Relaxed structures: Im-3m Ta(110) on R-3c LaAlO3(10-14)

11 cells of Ta(110) on 2 of LaAlO3(10-14), with [1-13] along [1-210]; the film is strained by −2.1% and −2.2% in the plane and +2.4% along its normal. The learned potential PET-MAD placed the film on the substrate, for up to three pairs of terminations. DFT then relaxed up to 6 Å on each side of the interface, with the rest of the substrate held and the rest of the film rigid, and the same atoms of each slab alone.

The interface (Al28La28O84Ta55), relaxed in r2SCAN+rVV10:
195
Lattice="5.3496 0 0 0 15.1165 0 0 0 43.2" pbc="T T F"
O 1.676 3.75 6.979
O 3.669 7.53 6.981
O 1.676 11.308 6.979
O 3.669 15.088 6.981
La 2.666 1.843 7.929
La 2.683 5.625 7.929
La 2.666 9.402 7.929
La 2.683 13.183 7.929
O 0.037 1.844 7.953
O 5.315 5.625 7.951
O 0.037 9.402 7.953
O 5.315 13.184 7.951
Al 0.211 3.741 8.07
Al 5.137 7.52 8.071
Al 0.211 11.3 8.07
Al 5.137 15.078 8.071
O 3.907 3.704 9.08
O 1.441 7.483 9.085
O 3.907 11.263 9.08
O 1.441 15.041 9.085
O 4.159 0.001 9.581
O 1.188 3.781 9.579
O 4.159 7.56 9.581
O 1.188 11.339 9.579
La 0.007 1.851 10.684
O 2.598 1.855 10.657
Al 2.676 3.744 10.662
O 2.753 5.633 10.658
La 5.341 5.63 10.684
Al 2.672 7.523 10.664
La 0.007 9.409 10.684
O 2.598 9.413 10.657
Al 2.676 11.302 10.662
O 2.753 13.191 10.658
La 5.341 13.188 10.684
Al 2.672 15.082 10.664
O 4.128 3.674 11.876
O 1.222 7.453 11.877
O 4.128 11.232 11.876
O 1.222 15.011 11.877
O 3.88 0.045 12.144
O 1.469 3.824 12.145
O 3.88 7.603 12.144
O 1.469 11.382 12.145
O 0.15 1.861 13.338
La 2.675 1.861 13.338
Al 0 3.75 13.338
La 2.675 5.64 13.338
O 5.199 5.64 13.338
Al 0 7.529 13.338
O 0.15 9.419 13.338
La 2.675 9.419 13.338
Al 0 11.309 13.338
La 2.675 13.198 13.338
O 5.199 13.198 13.338
Al 0 15.088 13.338
O 3.937 3.647 14.598
O 1.413 7.427 14.598
O 3.937 11.206 14.598
O 1.413 14.985 14.598
O 4.087 0.081 14.748
O 1.262 3.861 14.748
O 4.087 7.64 14.748
O 1.262 11.419 14.748
La 0 1.868 16.008
O 2.524 1.868 16.008
Al 2.675 3.758 16.008
La 0 5.647 16.008
O 2.825 5.647 16.008
Al 2.675 7.537 16.008
La 0 9.426 16.008
O 2.524 9.426 16.008
Al 2.675 11.316 16.008
La 0 13.205 16.008
O 2.825 13.205 16.008
Al 2.675 15.095 16.008
O 4.087 3.655 17.268
O 1.262 7.434 17.268
O 4.087 11.213 17.268
O 1.262 14.992 17.268
O 3.937 0.088 17.418
O 1.413 3.868 17.418
O 3.937 7.647 17.418
O 1.413 11.426 17.418
O 0.15 1.875 18.678
La 2.675 1.875 18.678
Al 0 3.765 18.678
La 2.675 5.654 18.678
O 5.199 5.654 18.678
Al 0 7.544 18.678
O 0.15 9.434 18.678
La 2.675 9.434 18.678
Al 0 11.323 18.678
La 2.675 13.213 18.678
O 5.199 13.213 18.678
Al 0 15.102 18.678
O 3.938 3.674 19.945
O 1.415 7.468 19.944
O 3.916 11.222 19.907
O 1.422 15.025 19.924
O 4.109 0.082 20.111
O 1.253 3.849 20.109
O 4.098 7.641 20.112
O 1.235 11.406 20.114
O 2.579 1.872 21.343
O 2.79 5.656 21.318
La 0.007 9.44 21.334
Al 2.687 11.341 21.327
O 2.775 13.223 21.272
La 0.015 13.251 21.333
Al 2.676 15.104 21.337
La 5.348 1.899 21.376
Al 2.675 3.767 21.355
La 5.333 5.637 21.38
Al 2.673 7.546 21.354
O 2.572 9.447 21.359
O 4.136 11.354 22.539
O 4.062 3.712 22.643
O 1.274 7.45 22.627
O 1.271 15.036 22.601
O 1.399 3.839 22.803
O 3.903 7.622 22.824
O 1.479 11.421 22.818
O 3.94 15.099 22.816
O 0.05 1.857 23.917
O 0.085 9.463 23.851
Al 5.346 11.344 23.946
La 2.648 1.866 23.994
La 2.637 5.642 23.991
O 5.189 5.679 23.972
Al 0.026 7.569 23.979
La 2.693 9.477 24.003
La 2.75 13.223 23.967
Al 0.055 15.11 24.044
Al 5.309 3.754 24.105
O 0.043 13.221 24.102
O 3.962 11.273 25.184
O 3.652 3.719 25.325
O 1.582 14.987 25.299
O 1.232 7.66 25.448
Ta 0.412 13.427 26.651
Ta 4.572 5.052 26.831
Ta 5.263 10.614 26.835
Ta 1.674 3.756 26.856
Ta 4.864 7.842 26.939
Ta 2.785 11.879 26.89
Ta 3.321 14.759 26.865
Ta 0.979 1.064 26.967
Ta 4.011 2.35 27.001
Ta 2.096 6.459 27.018
Ta 2.339 9.143 27.03
Ta 4.346 12.695 29.194
Ta 1.925 14.039 29.216
Ta 4.87 0.289 29.253
Ta 2.483 1.658 29.303
Ta 0.089 3.035 29.272
Ta 3.01 4.411 29.261
Ta 0.563 5.765 29.282
Ta 3.478 7.164 29.315
Ta 0.998 8.536 29.276
Ta 3.885 9.944 29.256
Ta 1.425 11.307 29.272
Ta 1.004 0.985 31.638
Ta 3.922 2.359 31.638
Ta 1.491 3.733 31.638
Ta 4.409 5.107 31.638
Ta 1.977 6.482 31.638
Ta 4.895 7.856 31.638
Ta 2.463 9.23 31.638
Ta 0.032 10.604 31.638
Ta 2.95 11.979 31.638
Ta 0.518 13.353 31.638
Ta 3.436 14.727 31.638
Ta 4.895 0.298 34.045
Ta 2.463 1.673 34.045
Ta 0.032 3.047 34.045
Ta 2.95 4.421 34.045
Ta 0.518 5.795 34.045
Ta 3.436 7.17 34.045
Ta 1.004 8.544 34.045
Ta 3.922 9.918 34.045
Ta 1.491 11.292 34.045
Ta 4.408 12.666 34.045
Ta 1.977 14.041 34.045
Ta 1.003 0.982 36.31
Ta 3.921 2.356 36.31
Ta 1.489 3.73 36.31
Ta 4.407 5.104 36.31
Ta 1.976 6.479 36.31
Ta 4.894 7.853 36.31
Ta 2.462 9.227 36.31
Ta 0.03 10.601 36.31
Ta 2.948 11.975 36.31
Ta 0.517 13.35 36.31
Ta 3.435 14.724 36.31

The strained slab of Im-3m Ta(110) alone (Ta55), relaxed in r2SCAN+rVV10:
55
Lattice="5.3496 0 0 0 15.1165 0 0 0 22.4" pbc="T T F"
Ta 1.031 0.971 6.519
Ta 3.949 2.345 6.519
Ta 1.518 3.72 6.519
Ta 4.436 5.094 6.519
Ta 2.004 6.468 6.519
Ta 4.922 7.842 6.519
Ta 2.49 9.216 6.519
Ta 0.059 10.591 6.519
Ta 2.977 11.965 6.519
Ta 0.545 13.339 6.519
Ta 3.463 14.713 6.519
Ta 4.922 0.284 8.825
Ta 2.49 1.658 8.825
Ta 0.059 3.033 8.825
Ta 2.977 4.407 8.825
Ta 0.545 5.781 8.825
Ta 3.463 7.155 8.825
Ta 1.032 8.53 8.825
Ta 3.949 9.904 8.825
Ta 1.518 11.278 8.825
Ta 4.436 12.652 8.825
Ta 2.004 14.027 8.825
Ta 1.032 0.971 11.202
Ta 3.95 2.345 11.202
Ta 1.518 3.72 11.202
Ta 4.436 5.094 11.202
Ta 2.004 6.468 11.202
Ta 4.922 7.842 11.202
Ta 2.491 9.216 11.202
Ta 0.059 10.591 11.202
Ta 2.977 11.965 11.202
Ta 0.545 13.339 11.202
Ta 3.463 14.713 11.202
Ta 4.922 0.285 13.609
Ta 2.49 1.659 13.609
Ta 0.059 3.033 13.609
Ta 2.977 4.407 13.609
Ta 0.545 5.782 13.609
Ta 3.463 7.156 13.609
Ta 1.031 8.53 13.609
Ta 3.949 9.904 13.609
Ta 1.518 11.278 13.609
Ta 4.436 12.653 13.609
Ta 2.004 14.027 13.609
Ta 1.03 0.968 15.874
Ta 3.948 2.342 15.874
Ta 1.516 3.716 15.874
Ta 4.434 5.09 15.874
Ta 2.003 6.465 15.874
Ta 4.921 7.839 15.874
Ta 2.489 9.213 15.874
Ta 0.057 10.587 15.874
Ta 2.975 11.962 15.874
Ta 0.544 13.336 15.874
Ta 3.462 14.71 15.874

The interface (Al28La28O84Ta55), relaxed in r2SCAN+rVV10:
195
Lattice="5.3496 0 0 0 15.1165 0 0 0 43.2" pbc="T T F"
O 3.652 3.746 6.97
O 1.693 7.523 6.968
O 3.652 11.305 6.97
O 1.693 15.081 6.968
O 0.055 1.879 7.931
La 2.665 1.887 7.935
La 2.684 5.663 7.934
O 5.296 5.656 7.933
O 0.055 9.438 7.931
La 2.665 9.445 7.935
La 2.684 13.222 7.934
O 5.296 13.215 7.933
Al 5.129 3.759 8.055
Al 0.22 7.539 8.055
Al 5.129 11.318 8.055
Al 0.22 15.097 8.055
O 3.93 0.034 9.112
O 1.417 3.813 9.117
O 3.93 7.592 9.112
O 1.417 11.371 9.117
O 4.14 3.696 9.544
O 1.208 7.476 9.543
O 4.14 11.254 9.544
O 1.208 15.035 9.543
La 0.002 1.863 10.683
O 2.571 1.865 10.661
Al 2.689 3.753 10.667
O 2.78 5.645 10.659
La 5.347 5.641 10.684
Al 2.66 7.532 10.666
La 0.002 9.421 10.683
O 2.571 9.423 10.661
Al 2.689 11.311 10.667
O 2.78 13.204 10.659
La 5.347 13.2 10.684
Al 2.66 15.09 10.666
O 4.055 0.058 11.956
O 1.296 3.838 11.959
O 4.055 7.617 11.956
O 1.296 11.396 11.959
O 3.959 3.661 12.067
O 1.392 7.439 12.068
O 3.959 11.219 12.067
O 1.392 14.997 12.068
O 0.15 1.861 13.342
La 2.675 1.861 13.342
Al 0 3.75 13.342
La 2.675 5.64 13.342
O 5.199 5.64 13.342
Al 0 7.529 13.342
O 0.15 9.419 13.342
La 2.675 9.419 13.342
Al 0 11.309 13.342
La 2.675 13.198 13.342
O 5.199 13.198 13.342
Al 0 15.088 13.342
O 3.937 3.647 14.601
O 1.413 7.427 14.601
O 3.937 11.206 14.601
O 1.413 14.985 14.601
O 4.087 0.081 14.752
O 1.262 3.861 14.752
O 4.087 7.64 14.752
O 1.262 11.419 14.752
La 0 1.868 16.011
O 2.524 1.868 16.011
Al 2.675 3.758 16.011
La 0 5.647 16.011
O 2.825 5.647 16.011
Al 2.675 7.537 16.011
La 0 9.426 16.011
O 2.524 9.426 16.011
Al 2.675 11.316 16.011
La 0 13.205 16.011
O 2.825 13.205 16.011
Al 2.675 15.095 16.011
O 4.087 3.655 17.271
O 1.262 7.434 17.271
O 4.087 11.213 17.271
O 1.262 14.992 17.271
O 3.937 0.088 17.421
O 1.413 3.868 17.421
O 3.937 7.647 17.421
O 1.413 11.426 17.421
O 0.15 1.875 18.681
La 2.675 1.875 18.681
Al 0 3.765 18.681
La 2.675 5.654 18.681
O 5.199 5.654 18.681
Al 0 7.544 18.681
O 0.15 9.434 18.681
La 2.675 9.434 18.681
Al 0 11.323 18.681
La 2.675 13.213 18.681
O 5.199 13.213 18.681
Al 0 15.102 18.681
O 3.979 3.679 19.998
O 1.351 7.443 20.006
O 4.042 7.631 20.036
O 4.007 11.236 20.01
O 1.323 11.439 20.015
O 1.371 14.994 19.997
O 4.055 0.076 20.064
O 1.294 3.87 20.061
O 2.543 1.878 21.32
Al 2.691 7.551 21.34
O 2.561 9.428 21.268
La 5.336 9.416 21.338
Al 2.65 11.311 21.33
La 5.349 13.219 21.334
La 0.01 1.904 21.387
Al 2.657 3.772 21.358
La 0.004 5.651 21.381
O 2.781 5.665 21.352
O 2.796 13.204 21.365
Al 2.69 15.107 21.357
O 1.272 11.31 22.611
O 4.001 0.099 22.707
O 4.007 3.688 22.733
O 1.344 3.835 22.716
O 4.027 7.638 22.664
O 1.372 15.017 22.744
O 1.362 7.558 22.759
O 3.93 11.213 22.759
O 5.291 5.685 23.919
O 5.247 13.186 23.854
O 0.171 1.854 23.979
La 2.706 1.912 23.99
La 2.703 5.677 24.001
La 2.606 9.432 23.965
Al 0.013 11.313 23.96
La 2.653 13.178 23.991
Al 5.31 15.082 23.987
Al 0.044 3.786 24.112
Al 5.29 7.551 24.051
O 5.321 9.439 24.12
O 1.378 11.401 25.22
O 3.779 7.683 25.333
O 1.711 3.83 25.364
O 4.133 14.987 25.482
Ta 4.943 9.233 26.667
Ta 0.791 2.493 26.849
Ta 3.682 3.792 26.85
Ta 2.036 7.904 26.869
Ta 2.567 10.781 26.898
Ta 0.079 12.047 26.85
Ta 0.494 14.819 26.945
Ta 3.267 1.091 27.031
Ta 1.348 5.199 27.02
Ta 4.376 6.48 26.985
Ta 3.011 13.525 27.029
Ta 3.432 8.622 29.226
Ta 1.008 9.969 29.203
Ta 1.879 0.384 29.326
Ta 4.797 1.779 29.293
Ta 2.35 3.135 29.269
Ta 5.267 4.51 29.283
Ta 2.873 5.888 29.316
Ta 0.488 7.257 29.265
Ta 3.928 11.356 29.282
Ta 1.469 12.721 29.264
Ta 4.356 14.127 29.282
Ta 3.38 1.064 31.647
Ta 0.949 2.438 31.647
Ta 3.867 3.813 31.647
Ta 1.435 5.187 31.647
Ta 4.353 6.561 31.647
Ta 1.921 7.935 31.647
Ta 4.839 9.31 31.647
Ta 2.408 10.684 31.647
Ta 5.326 12.058 31.647
Ta 2.894 13.432 31.647
Ta 0.462 14.806 31.647
Ta 1.921 0.378 34.054
Ta 4.839 1.752 34.054
Ta 2.407 3.126 34.054
Ta 5.325 4.5 34.054
Ta 2.894 5.875 34.054
Ta 0.462 7.249 34.054
Ta 3.38 8.623 34.054
Ta 0.948 9.997 34.054
Ta 3.866 11.372 34.054
Ta 1.435 12.746 34.054
Ta 4.353 14.12 34.054
Ta 3.379 1.061 36.319
Ta 0.947 2.435 36.319
Ta 3.865 3.81 36.319
Ta 1.433 5.184 36.319
Ta 4.351 6.558 36.319
Ta 1.92 7.932 36.319
Ta 4.838 9.306 36.319
Ta 2.406 10.681 36.319
Ta 5.324 12.055 36.319
Ta 2.892 13.429 36.319
Ta 0.461 14.803 36.319
